Relaxed surfaces of La2Ni2Zn (C2/c)

Miller indices refer to the conventional cell with roughly a = 9.7 Å, b = 5.7 Å, c = 7.9 Å, beta = 103.9°. A slab's termination, or an adsorbate's site, needn't be the most stable one. Unless it was free, the lattice is the bulk crystal's, which may come from another functional.

A (100) slab with N added as an adsorbate (8 La, 1 N, 8 Ni and 4 Zn atoms), relaxed in RPBE with the first 10 atoms held:
21
Lattice="5.6391 0 0 0 8.0508 0 0 0 23.1876" pbc="T T F"
La 1.075 1.965 6.491
La 4.564 5.99 6.491
Ni 3.724 3.034 7.072
Ni 1.915 7.06 7.072
Zn 3.633 0.686 7.929
Zn 2.006 4.712 7.929
Ni 1.968 2.399 9.203
Ni 3.671 6.425 9.203
La 4.854 3.534 9.358
La 0.785 7.559 9.358
La 3.557 0.599 11.397
La 2.107 4.623 11.408
Ni 0.816 1.774 11.463
Ni 4.785 5.801 11.459
Zn 4.808 3.458 12.689
Zn 0.712 7.561 12.749
Ni 0.536 5.276 13.533
Ni 4.779 1.226 13.607
N 2.176 4.567 14.159
La 1.847 2.373 14.394
La 3.702 6.178 14.459

A (100) slab (8 La, 8 Ni and 4 Zn atoms), relaxed in RPBE with the first 10 atoms held:
20
Lattice="5.6391 0 0 0 8.0508 0 0 0 23.1876" pbc="T T F"
La 1.075 1.965 6.491
La 4.564 5.99 6.491
Ni 3.724 3.034 7.072
Ni 1.915 7.06 7.072
Zn 3.633 0.686 7.929
Zn 2.006 4.712 7.929
Ni 1.968 2.399 9.203
Ni 3.671 6.425 9.203
La 4.854 3.534 9.358
La 0.785 7.559 9.358
La 3.601 0.608 11.33
La 2.033 4.633 11.33
Ni 0.844 1.744 11.482
Ni 4.788 5.769 11.482
Zn 4.819 3.454 12.754
Zn 0.81 7.481 12.755
Ni 4.731 1.106 13.616
Ni 0.895 5.132 13.612
La 1.734 2.18 14.197
La 3.894 6.205 14.197
